Relaxed structures from a DFT study of interstitial O in amorphous InGaZnO4 (cooled at 3 K/ps)

They can include metastable forms and reference structures, such as a clean host or a free molecule. Learned potentials proposed many of the starting structures, and made any amorphous part.

A periodic cell (Ga24In24O97Zn24), relaxed in r2SCAN:
169
Lattice="12.8775 0 0 0 12.8775 0 0 0 12.8775" pbc="T T T"
O 5.45 1.512 0.408
O 5.283 4.443 0.378
O 10.683 10.771 0.485
O 9.988 1.141 0.633
O 8.404 8.984 0.607
O 11.107 7.241 0.658
O 1.243 10.156 0.721
Zn 11.753 0.654 0.92
In 3.291 4.79 1.048
Zn 9.215 12.171 0.97
O 5.92 8.537 1.099
In 3.414 11.181 1.102
Zn 10.299 8.947 1.17
O 9.691 4.512 1.272
Ga 7.671 7.328 1.267
Zn 12.422 10.807 1.326
In 2.206 8.255 1.435
O 0.63 1.365 1.472
O 5.518 11.628 1.473
O 3.585 6.724 1.692
Ga 6.046 0.52 1.82
In 8.798 2.541 1.774
In 7.039 10.251 1.798
O 1.44 4.265 1.86
Ga 10.491 6.032 1.891
O 7.809 0.682 2.231
Zn 6.074 4.703 2.199
O 9.227 7.318 2.508
O 6.672 6.477 2.593
O 0.745 7.517 2.626
O 3.564 9.415 2.632
O 8.761 11.085 2.575
O 11.833 12.342 2.621
Ga 0.934 2.724 2.695
O 2.553 12.035 2.744
O 7.128 3.303 2.793
O 11.589 9.495 2.757
In 4.997 7.783 2.901
Zn 0.629 5.635 2.971
Zn 0.842 12.75 2.954
O 4.237 4.271 3.089
O 11.587 5.463 3.224
O 5.154 1.066 3.339
Ga 4.181 2.539 3.648
O 9.816 2.632 3.736
In 10.529 10.974 3.747
O 2.372 2.13 3.755
Ga 12.845 8.65 3.787
O 6.686 9.068 3.772
O 12.441 2.75 3.937
Zn 8.118 12.668 3.892
Zn 11.165 1.186 4.17
Ga 10.882 4.14 4.303
In 8.473 7.929 4.298
In 2.947 10.749 4.282
Zn 3.5 5.331 4.642
O 1.622 5.567 4.647
O 1.092 9.892 4.619
O 6.538 11.783 4.594
In 7.87 3.35 4.678
O 4.665 6.961 4.834
O 9.857 12.675 4.755
O 0.719 0.162 4.874
O 9.22 4.94 4.873
O 9.476 9.615 5.01
Ga 6.187 10.135 5.237
Ga 2.255 1.139 5.355
In 5.594 0.523 5.459
O 4.381 2.281 5.537
O 12.48 7.897 5.454
O 3.451 12.578 5.535
O 7.594 1.462 5.569
O 6.297 4.521 5.644
O 4.358 9.964 5.636
Ga 0.972 6.709 5.859
Zn 12.789 2.751 6.03
O 11.717 4.315 5.984
Ga 6.011 6.311 5.998
O 7.725 7.106 6.023
O 11.813 10.689 6.24
O 11.344 1.341 6.335
Zn 3.893 8.207 6.398
Ga 0.517 9.455 6.431
O 3.775 4.906 6.617
Zn 8.879 5.467 6.629
O 2.015 8.072 6.649
Ga 10.03 10.275 6.642
In 9.311 0.885 6.685
Ga 5.028 3.588 6.667
In 12.655 12.609 6.67
O 1.458 1.968 6.799
O 6.935 9.891 6.908
O 1.457 11.046 7.218
O 5.379 7.378 7.389
O 0.654 5.844 7.483
In 3.467 11.748 7.492
O 9.462 11.838 7.52
O 5.605 12.597 7.464
Ga 11.809 5.148 7.608
Zn 7.756 8.299 7.688
O 10.252 6.062 7.918
O 9.592 9.008 7.865
Zn 2.506 5.09 8.011
O 9.017 2.486 8.111
O 5.806 2.745 8.057
O 7.705 5.032 8.124
Ga 6.227 10.975 8.215
O 0.028 8.878 8.306
Zn 1.234 7.422 8.734
O 0.166 0.195 8.753
O 3.269 0.49 8.797
Zn 1.712 1.637 8.805
O 4.519 10.398 8.759
O 11.918 3.787 8.872
Ga 7.367 3.365 8.956
In 0.532 10.928 9.115
In 5.314 1.023 9.23
O 3.043 6.693 9.202
Ga 10.227 3.2 9.278
O 2.189 3.645 9.277
Ga 8.922 6.071 9.326
In 5.212 6.934 9.364
In 11.002 8.781 9.387
Ga 9.301 11.386 9.355
O 7.432 11.538 9.429
O 7.484 7.382 9.457
O 11.414 10.915 9.495
O 4.952 4.801 9.834
O 7.114 1.883 10.184
O 9.112 4.436 10.2
O 0.534 6.245 10.264
O 9.922 12.763 10.416
In 11.871 0.741 10.453
O 6.237 4.457 10.495
O 10.082 7.181 10.491
O 1.906 10.415 10.5
Ga 3.508 3.757 10.567
In 0.393 4.09 10.615
O 9.428 9.919 10.58
Zn 3.82 10.867 10.571
O 0.735 2.003 10.886
O 4.375 2.222 10.941
O 10.526 2.354 10.896
O 5.094 12.388 10.863
Zn 2.507 6.553 11.105
O 6.439 9.473 11.242
In 8.263 8.374 11.319
O 12.269 9.015 11.309
Zn 6.804 11.369 11.295
O 4.786 7.12 11.43
In 8.662 1.135 11.52
Zn 11.033 10.844 11.508
In 12.016 6.881 11.725
O 2.589 4.681 11.875
Ga 1.137 9.449 11.851
O 11.834 4.785 11.974
Ga 4.368 0.72 12.065
Zn 6.212 2.939 12.106
In 9.869 4.116 12.138
Zn 6.075 5.759 12.106
O 12.493 12.567 12.167
Ga 5.164 8.724 12.298
Zn 1.239 0.858 12.438
O 1.648 7.73 12.355
O 3.766 9.884 12.354
O 7.76 6.561 12.465
O 7.827 12.356 12.507
O 8.115 2.913 12.599
O 2.882 12.818 12.695

A periodic cell (Ga24In24O97Zn24), relaxed in HSE06:
169
Lattice="12.8775 0 0 0 12.8775 0 0 0 12.8775" pbc="T T T"
O 5.446 1.502 0.413
O 5.281 4.456 0.391
O 10.682 10.758 0.482
O 9.99 1.146 0.638
O 8.398 8.983 0.623
O 11.089 7.216 0.651
O 1.242 10.146 0.716
Zn 11.755 0.653 0.928
Zn 9.206 12.178 0.949
In 3.295 4.799 1.063
O 5.909 8.55 1.093
In 3.417 11.183 1.096
O 9.69 4.496 1.248
Zn 10.3 8.931 1.163
Ga 7.662 7.336 1.267
Zn 12.421 10.794 1.322
In 2.199 8.252 1.443
O 0.633 1.38 1.482
O 5.52 11.626 1.487
O 3.566 6.721 1.719
Ga 6.042 0.517 1.826
In 8.799 2.534 1.768
In 7.031 10.248 1.789
O 1.455 4.273 1.885
Ga 10.47 6.014 1.887
O 7.799 0.693 2.233
Zn 6.067 4.701 2.218
O 9.208 7.294 2.524
O 6.645 6.488 2.568
O 0.732 7.538 2.628
O 3.56 9.408 2.619
O 8.742 11.097 2.557
O 11.85 12.324 2.603
Ga 0.94 2.732 2.703
O 2.549 12.007 2.74
O 7.157 3.321 2.795
O 11.582 9.496 2.767
In 4.991 7.788 2.889
Zn 0.617 5.652 2.979
Zn 0.852 12.767 2.958
O 4.233 4.254 3.097
O 11.572 5.442 3.209
O 5.16 1.07 3.344
Ga 4.174 2.529 3.662
O 9.826 2.625 3.72
In 10.508 10.987 3.699
O 2.371 2.116 3.768
Ga 12.844 8.666 3.798
O 6.699 9.079 3.764
O 12.448 2.745 3.942
Zn 8.114 12.677 3.892
Zn 11.161 1.186 4.182
Ga 10.885 4.128 4.307
In 8.484 7.976 4.295
In 2.947 10.737 4.273
Zn 3.496 5.337 4.644
O 1.622 5.606 4.648
O 1.102 9.892 4.632
O 6.545 11.793 4.619
In 7.878 3.335 4.675
O 9.862 12.66 4.746
O 4.678 6.961 4.821
O 0.708 0.157 4.881
O 9.227 4.888 4.905
O 9.506 9.634 5.001
Ga 6.183 10.14 5.227
Ga 2.243 1.121 5.359
In 5.597 0.525 5.464
O 4.405 2.278 5.538
O 12.488 7.912 5.461
O 3.447 12.572 5.543
O 7.608 1.462 5.574
O 4.361 9.945 5.591
O 6.313 4.528 5.654
Ga 0.973 6.727 5.872
Zn 12.783 2.734 6.026
O 11.734 4.315 5.98
Ga 6.025 6.321 5.976
O 7.735 7.117 5.999
O 11.337 1.323 6.334
O 11.841 10.695 6.291
Zn 3.9 8.206 6.388
Ga 0.531 9.462 6.446
O 3.762 4.884 6.609
Zn 8.875 5.476 6.635
Ga 10.056 10.292 6.636
In 9.314 0.879 6.688
Ga 5.037 3.595 6.659
O 2.019 8.08 6.659
In 12.66 12.612 6.681
O 1.448 1.943 6.804
O 6.906 9.886 6.906
O 1.466 11.054 7.242
O 5.373 7.345 7.386
O 0.648 5.852 7.488
In 3.453 11.787 7.505
O 9.473 11.844 7.521
O 5.597 12.618 7.466
Ga 11.807 5.148 7.598
Zn 7.772 8.311 7.682
O 9.608 9.021 7.848
O 10.254 6.059 7.919
Zn 2.508 5.089 8.016
O 9.029 2.476 8.108
O 5.799 2.755 8.057
O 7.721 5.014 8.142
Ga 6.213 10.992 8.2
O 0.03 8.876 8.32
Zn 1.225 7.411 8.749
O 4.504 10.433 8.742
O 0.147 0.181 8.762
O 3.271 0.514 8.804
Zn 1.697 1.637 8.821
Ga 7.372 3.346 8.941
O 11.913 3.794 8.865
In 0.523 10.918 9.115
In 5.307 1.042 9.23
O 3.042 6.683 9.209
Ga 10.226 3.203 9.273
O 2.189 3.656 9.298
Ga 8.925 6.062 9.329
In 5.207 6.908 9.353
O 7.493 7.377 9.445
In 10.998 8.786 9.377
Ga 9.298 11.383 9.352
O 7.434 11.527 9.406
O 11.418 10.902 9.515
O 4.968 4.794 9.866
O 7.123 1.871 10.154
O 9.141 4.44 10.211
O 0.532 6.236 10.294
O 9.922 12.747 10.423
In 11.866 0.727 10.462
O 6.226 4.454 10.506
O 10.088 7.189 10.476
O 1.882 10.429 10.51
Ga 3.51 3.761 10.581
In 0.379 4.085 10.6
O 9.419 9.903 10.564
Zn 3.803 10.882 10.561
O 5.088 12.407 10.848
O 0.722 2.007 10.874
O 4.381 2.23 10.95
O 10.521 2.334 10.876
Zn 2.497 6.536 11.112
In 8.252 8.373 11.311
O 12.27 8.981 11.313
O 6.459 9.484 11.253
Zn 6.796 11.385 11.27
O 4.816 7.142 11.406
In 8.651 1.129 11.498
Zn 11.012 10.819 11.505
In 11.963 6.86 11.703
O 2.615 4.681 11.898
Ga 1.131 9.438 11.851
O 11.825 4.768 11.955
Ga 4.372 0.724 12.061
Zn 6.205 2.952 12.144
In 9.883 4.069 12.134
Zn 6.07 5.769 12.106
O 12.493 12.586 12.174
Ga 5.17 8.74 12.286
O 3.798 9.924 12.342
Zn 1.239 0.863 12.442
O 1.715 7.758 12.356
O 7.749 6.589 12.462
O 7.824 12.366 12.486
O 8.119 2.891 12.588
O 2.89 12.832 12.705

A periodic cell (Ga24In24O97Zn24, charge -1, net moment 1 μB), relaxed in r2SCAN:
169
Lattice="12.8775 0 0 0 12.8775 0 0 0 12.8775" pbc="T T T"
O 5.381 4.427 0.319
O 5.547 1.458 0.413
O 10.697 10.772 0.523
O 10.012 1.117 0.644
O 8.398 8.942 0.601
O 11.129 7.241 0.663
O 1.247 10.139 0.754
Zn 11.758 0.562 0.93
In 3.293 4.628 1.001
Zn 9.188 12.167 0.986
O 5.896 8.502 1.089
In 3.402 11.16 1.107
O 3.466 2.404 1.157
Ga 7.633 7.277 1.216
Zn 10.286 8.934 1.173
O 9.761 4.506 1.284
In 2.221 8.185 1.423
Zn 12.435 10.767 1.401
O 0.603 1.332 1.473
O 5.54 11.578 1.473
O 3.579 6.628 1.643
Ga 6.093 0.444 1.847
In 8.839 2.53 1.77
O 1.362 4.28 1.846
In 7.031 10.173 1.837
Ga 10.518 6.043 1.912
Zn 6.058 4.677 2.183
O 7.848 0.651 2.252
O 9.212 7.296 2.488
O 6.68 6.453 2.59
O 0.749 7.509 2.638
O 3.553 9.366 2.631
O 8.753 11.044 2.578
Ga 0.882 2.729 2.665
O 7.174 3.305 2.748
O 2.58 12.031 2.75
O 11.871 12.312 2.685
O 11.579 9.461 2.782
In 4.966 7.708 2.882
Ga 3.995 2.398 3.017
Zn 0.623 5.627 2.989
Zn 0.887 12.801 3.031
O 4.281 4.234 3.097
O 5.173 1.069 3.321
O 11.572 5.49 3.286
O 2.315 2.147 3.738
O 9.804 2.61 3.747
Ga 12.858 8.638 3.802
O 6.673 9.036 3.784
In 10.519 10.941 3.768
O 12.404 2.743 3.927
Zn 8.102 12.627 3.921
Zn 11.15 1.165 4.167
Ga 10.868 4.125 4.323
In 8.448 7.874 4.285
In 2.955 10.733 4.292
Zn 3.505 5.205 4.602
O 1.088 9.895 4.629
O 6.505 11.767 4.598
In 7.845 3.313 4.654
O 1.634 5.553 4.652
O 4.653 6.902 4.821
O 9.842 12.646 4.757
O 0.827 0.244 4.932
O 9.197 4.902 4.9
O 9.461 9.567 5.018
Ga 6.176 10.112 5.248
In 5.55 0.531 5.436
Ga 2.415 1.262 5.421
O 12.496 7.885 5.469
O 3.453 12.513 5.537
O 7.586 1.439 5.589
O 4.223 2.147 5.624
O 4.358 9.9 5.629
O 6.291 4.44 5.67
Ga 0.993 6.696 5.862
Zn 12.808 2.714 6.005
O 11.702 4.268 6.006
Ga 5.981 6.238 5.988
O 7.703 7.058 6.019
O 11.806 10.681 6.234
O 11.351 1.302 6.315
Zn 3.906 8.147 6.395
Ga 0.518 9.446 6.447
Ga 4.949 3.493 6.602
O 3.791 4.896 6.601
Ga 10.027 10.239 6.648
In 9.325 0.849 6.685
Zn 8.861 5.446 6.653
O 2.022 8.061 6.666
In 12.712 12.601 6.651
O 1.487 2.04 6.842
O 6.922 9.895 6.929
O 1.458 11.028 7.227
O 5.404 7.328 7.387
O 0.661 5.823 7.477
In 3.469 11.754 7.502
O 9.436 11.798 7.512
O 5.607 12.632 7.484
Ga 11.826 5.114 7.619
Zn 7.726 8.28 7.678
O 10.252 6.018 7.925
O 9.592 8.974 7.875
O 5.764 2.74 8.046
Zn 2.503 5.051 7.988
O 9.053 2.481 8.12
O 7.689 5.013 8.182
Ga 6.227 11.011 8.227
O 0.031 8.881 8.32
O 0.181 0.198 8.737
Zn 1.26 7.411 8.724
O 3.243 0.467 8.838
Zn 1.734 1.679 8.839
Ga 7.39 3.295 8.81
O 4.523 10.452 8.796
O 11.96 3.782 8.907
In 0.534 10.942 9.124
O 3.072 6.635 9.163
In 5.26 1.056 9.271
Ga 10.255 3.228 9.312
O 2.33 3.651 9.31
In 5.242 6.743 9.334
Ga 8.966 6.091 9.359
In 11.009 8.804 9.406
Ga 9.3 11.408 9.369
O 7.43 11.579 9.444
O 7.516 7.375 9.455
O 11.416 10.942 9.523
O 7.081 2.079 10.239
O 9.18 4.479 10.24
O 5.318 4.825 10.225
O 0.56 6.275 10.242
O 9.894 0.023 10.256
In 11.887 0.759 10.428
O 10.113 7.211 10.515
O 1.909 10.427 10.502
Ga 3.719 3.909 10.551
O 9.439 9.96 10.609
Zn 3.801 10.969 10.602
In 0.533 4.121 10.651
O 0.758 2.003 10.876
O 10.565 2.385 10.933
O 5.092 12.471 10.917
O 4.394 2.262 10.978
Zn 2.596 6.62 11.104
In 8.254 8.396 11.305
O 12.283 9.049 11.33
O 6.465 9.534 11.285
Zn 6.78 11.433 11.31
O 4.695 7.223 11.378
In 8.703 1.189 11.503
Zn 11.103 10.821 11.546
In 12.094 6.9 11.746
O 2.617 4.731 11.822
Ga 1.159 9.479 11.87
O 11.932 4.801 11.993
Zn 5.941 5.761 11.967
Ga 4.289 0.808 12.129
Zn 6.267 2.946 12.136
O 12.478 12.552 12.128
In 9.963 4.134 12.156
O 1.611 7.732 12.344
Ga 5.16 8.761 12.277
O 7.647 6.564 12.386
O 3.75 9.903 12.352
Zn 1.246 0.879 12.459
O 7.863 12.419 12.474
O 8.175 2.934 12.612
O 2.852 12.727 12.612

A periodic cell (Ga24In24O97Zn24, charge -1, net moment 1 μB), relaxed in HSE06:
169
Lattice="12.8775 0 0 0 12.8775 0 0 0 12.8775" pbc="T T T"
O 5.361 4.444 0.345
O 5.527 1.436 0.418
O 10.696 10.762 0.52
O 8.393 8.938 0.609
O 10.012 1.131 0.653
O 11.108 7.215 0.658
O 1.248 10.138 0.748
Zn 11.761 0.584 0.937
In 3.282 4.656 1.03
Zn 9.182 12.182 0.961
O 5.887 8.519 1.087
In 3.401 11.167 1.101
O 3.433 2.437 1.222
Ga 7.62 7.288 1.216
Zn 10.289 8.92 1.163
O 9.742 4.492 1.254
In 2.209 8.192 1.437
Zn 12.435 10.77 1.39
O 0.606 1.355 1.485
O 5.535 11.577 1.496
O 3.563 6.639 1.672
Ga 6.075 0.448 1.849
In 8.828 2.525 1.761
In 7.024 10.178 1.82
O 1.366 4.299 1.879
Ga 10.487 6.023 1.906
O 7.829 0.663 2.245
Zn 6.048 4.688 2.211
O 9.192 7.278 2.503
O 6.653 6.474 2.573
O 0.734 7.537 2.646
O 3.546 9.365 2.623
O 8.733 11.06 2.554
Ga 0.882 2.746 2.677
O 2.569 12.005 2.747
O 11.879 12.314 2.676
O 7.192 3.326 2.751
O 11.578 9.475 2.788
In 4.959 7.724 2.876
Zn 0.599 5.654 3.005
Zn 0.895 12.823 3.039
Ga 4.003 2.42 3.098
O 4.279 4.246 3.13
O 5.179 1.08 3.333
O 11.547 5.464 3.268
O 9.808 2.602 3.726
In 10.492 10.959 3.711
O 2.306 2.144 3.755
Ga 12.857 8.665 3.818
O 6.691 9.057 3.774
O 12.404 2.738 3.932
Zn 8.092 12.645 3.911
Zn 11.142 1.161 4.162
Ga 10.87 4.108 4.327
In 8.46 7.929 4.282
In 2.955 10.732 4.288
In 7.851 3.304 4.65
Zn 3.493 5.241 4.62
O 1.101 9.9 4.647
O 6.513 11.783 4.623
O 1.627 5.598 4.657
O 9.837 12.633 4.745
O 4.671 6.917 4.817
O 0.835 0.233 4.948
O 9.206 4.849 4.929
O 9.499 9.59 5.007
Ga 6.173 10.121 5.237
In 5.553 0.536 5.445
Ga 2.412 1.254 5.431
O 12.503 7.907 5.479
O 7.599 1.446 5.594
O 4.235 2.157 5.596
O 4.362 9.889 5.586
O 3.458 12.515 5.551
O 6.299 4.453 5.668
Ga 0.991 6.718 5.881
Zn 12.803 2.696 5.999
O 11.719 4.267 6.003
Ga 6.003 6.253 5.97
O 7.72 7.071 5.994
O 11.352 1.277 6.302
O 11.843 10.69 6.291
Zn 3.916 8.154 6.394
Ga 0.538 9.454 6.464
Ga 4.954 3.504 6.584
O 3.773 4.878 6.603
Ga 10.062 10.257 6.639
In 9.335 0.839 6.672
Zn 8.871 5.458 6.654
O 2.028 8.072 6.674
In 12.725 12.604 6.665
O 1.483 2.022 6.85
O 6.898 9.885 6.921
O 1.473 11.035 7.258
O 5.402 7.298 7.39
O 0.657 5.834 7.486
In 3.459 11.792 7.518
O 9.455 11.806 7.51
O 5.606 12.647 7.483
Ga 11.829 5.11 7.613
Zn 7.749 8.291 7.675
O 10.263 6.02 7.925
O 9.612 8.989 7.856
O 5.768 2.743 8.021
Zn 2.504 5.052 8.005
O 9.085 2.463 8.104
O 7.722 4.983 8.189
Ga 6.218 11.019 8.207
O 0.035 8.876 8.336
Zn 1.247 7.401 8.747
O 0.164 0.18 8.751
O 3.258 0.503 8.834
Ga 7.412 3.256 8.766
O 4.511 10.472 8.77
Zn 1.725 1.683 8.854
O 11.962 3.788 8.905
In 0.524 10.929 9.127
O 3.063 6.637 9.175
In 5.271 1.075 9.261
Ga 10.264 3.226 9.304
O 2.329 3.661 9.338
In 5.224 6.735 9.332
Ga 8.973 6.073 9.357
O 7.535 7.362 9.44
In 11.006 8.796 9.393
Ga 9.306 11.396 9.361
O 7.44 11.551 9.415
O 11.418 10.916 9.538
O 7.107 2.034 10.172
O 9.217 4.477 10.247
O 5.296 4.841 10.235
O 0.56 6.265 10.28
O 9.908 12.858 10.29
In 11.888 0.741 10.447
O 10.124 7.208 10.501
O 1.886 10.435 10.514
Ga 3.719 3.904 10.575
O 9.429 9.93 10.588
Zn 3.792 10.957 10.586
In 0.527 4.117 10.653
O 0.747 2.007 10.872
O 10.556 2.355 10.91
O 5.096 12.465 10.878
O 4.428 2.269 10.987
Zn 2.593 6.606 11.121
In 8.242 8.383 11.295
O 12.278 9.016 11.339
O 6.478 9.529 11.287
Zn 6.786 11.428 11.278
O 4.706 7.243 11.364
In 8.68 1.174 11.468
Zn 11.071 10.791 11.542
In 12.037 6.875 11.727
O 2.631 4.725 11.851
Ga 1.146 9.466 11.873
O 11.921 4.779 11.981
Zn 5.92 5.768 11.974
Ga 4.323 0.782 12.101
In 9.975 4.08 12.15
O 12.487 12.573 12.149
Zn 6.247 2.938 12.22
Ga 5.163 8.772 12.272
O 3.782 9.942 12.344
O 7.623 6.586 12.386
O 1.663 7.756 12.355
O 7.87 12.411 12.444
Zn 1.252 0.881 12.466
O 8.167 2.905 12.588
O 2.872 12.751 12.625

A periodic cell (Ga24In24O97Zn24, charge -2), relaxed in r2SCAN:
169
Lattice="12.8775 0 0 0 12.8775 0 0 0 12.8775" pbc="T T T"
O 5.787 1.388 0.309
O 5.386 4.387 0.267
O 3.131 2.373 0.576
O 8.378 8.921 0.605
O 10.669 10.685 0.647
O 10.077 1.077 0.666
O 11.144 7.253 0.676
Zn 11.821 0.398 0.821
O 1.236 10.122 0.781
In 3.253 4.451 0.944
O 5.877 8.488 1.066
In 3.41 11.222 1.081
Zn 9.216 12.139 1.054
Ga 7.603 7.256 1.18
O 9.774 4.506 1.305
Zn 10.236 8.888 1.272
In 2.244 8.154 1.376
O 0.531 1.282 1.547
Zn 12.419 10.653 1.464
O 5.559 11.572 1.49
O 3.543 6.529 1.605
Ga 6.133 0.459 1.81
In 8.882 2.495 1.767
In 7.023 10.152 1.845
O 1.332 4.246 1.88
Ga 10.534 6.04 1.918
Zn 6.067 4.608 2.098
O 7.894 0.614 2.256
O 6.653 6.397 2.53
O 9.197 7.279 2.482
O 0.788 7.506 2.638
O 3.556 9.317 2.621
O 8.751 10.987 2.637
Ga 0.904 2.691 2.699
O 7.188 3.269 2.743
O 11.868 12.232 2.683
In 4.945 7.646 2.822
O 2.572 11.999 2.773
O 11.56 9.391 2.866
Zn 0.635 5.627 2.974
Zn 0.852 12.712 3.033
O 4.261 4.176 3.061
O 5.193 0.994 3.307
O 11.581 5.509 3.308
Ga 4.132 2.421 3.518
O 2.336 2.054 3.75
O 9.831 2.627 3.753
Ga 0.011 8.602 3.827
O 6.651 8.995 3.787
In 10.561 10.922 3.852
Zn 8.12 12.557 3.911
O 12.431 2.733 3.978
Zn 11.177 1.167 4.169
Ga 10.889 4.136 4.342
In 8.461 7.894 4.281
In 2.981 10.672 4.268
In 7.876 3.319 4.643
Zn 3.502 5.234 4.573
O 6.529 11.734 4.633
O 1.636 5.542 4.651
O 1.11 9.869 4.652
O 9.86 12.688 4.739
O 4.655 6.885 4.792
O 9.215 4.908 4.918
O 0.712 0.167 4.952
O 9.398 9.583 5.047
Ga 6.185 10.075 5.263
Ga 2.276 1.128 5.396
In 5.593 0.486 5.485
O 4.353 2.219 5.468
O 12.505 7.861 5.49
O 7.577 1.469 5.605
O 4.355 9.896 5.636
O 3.441 12.526 5.569
O 6.319 4.46 5.653
Ga 1.001 6.676 5.873
O 11.699 4.268 6.036
Ga 6 6.252 5.955
O 7.709 7.058 6.005
Zn 12.789 2.704 6.053
O 11.747 10.66 6.096
O 11.347 1.298 6.381
Zn 3.907 8.138 6.386
Ga 0.514 9.44 6.462
Ga 5.003 3.513 6.603
O 3.784 4.858 6.577
In 9.308 0.866 6.684
Zn 8.872 5.454 6.672
O 2.034 8.047 6.66
Ga 9.998 10.237 6.681
In 12.61 12.537 6.718
O 1.529 2.06 6.801
O 6.862 9.873 6.965
O 1.389 11.041 7.264
O 5.398 7.314 7.361
O 9.285 11.796 7.423
O 0.674 5.8 7.479
In 3.438 11.731 7.541
O 5.602 12.641 7.507
Ga 11.831 5.115 7.652
Zn 7.701 8.273 7.673
O 9.558 8.91 7.839
O 10.259 6.024 7.948
O 5.771 2.716 8.036
Zn 2.511 5.032 7.981
O 9.065 2.53 8.094
O 7.684 5.031 8.193
O 0.046 8.862 8.306
Ga 6.214 11.019 8.274
Zn 1.27 7.411 8.716
O 0.212 0.248 8.782
O 3.242 0.467 8.844
Zn 1.767 1.688 8.784
Ga 7.398 3.299 8.801
O 11.97 3.772 8.925
O 4.504 10.498 8.857
O 11.296 10.915 9.013
O 3.069 6.63 9.144
In 0.448 10.96 9.192
In 5.26 1.05 9.347
Ga 10.257 3.221 9.329
O 2.305 3.626 9.295
In 5.243 6.774 9.324
In 10.999 8.811 9.348
Ga 9.348 11.468 9.32
Ga 8.959 6.111 9.379
O 7.507 7.401 9.465
O 7.462 11.558 9.461
O 9.948 0.137 10.092
O 7.14 2.105 10.238
O 9.207 4.503 10.249
O 5.303 4.865 10.191
O 0.51 6.311 10.207
In 11.961 0.827 10.498
Ga 3.712 3.932 10.532
O 10.098 7.26 10.52
O 1.897 10.482 10.495
O 9.531 10.021 10.608
In 0.538 4.171 10.679
Zn 3.701 11.236 10.711
O 4.443 2.317 10.926
O 10.596 2.42 10.967
O 5.096 12.561 10.981
O 0.733 2.081 11.066
Zn 2.611 6.677 11.095
In 8.27 8.463 11.302
O 12.283 9.16 11.251
O 6.49 9.59 11.314
Zn 6.73 11.528 11.324
O 4.685 7.265 11.358
In 8.779 1.158 11.515
In 12.099 6.97 11.738
Zn 11.017 10.813 11.65
O 2.59 4.8 11.754
Ga 1.157 9.55 11.877
O 11.937 4.871 12.013
Zn 5.908 5.772 11.954
O 12.273 12.32 11.997
Zn 6.353 2.928 12.087
In 9.989 4.158 12.169
Ga 5.151 8.815 12.246
O 7.629 6.572 12.344
O 1.551 7.765 12.303
Ga 4.178 1.128 12.367
O 3.7 9.898 12.371
O 8.059 12.306 12.401
O 2.862 12.717 12.547
O 8.256 2.92 12.616
Zn 1.561 1.424 12.73
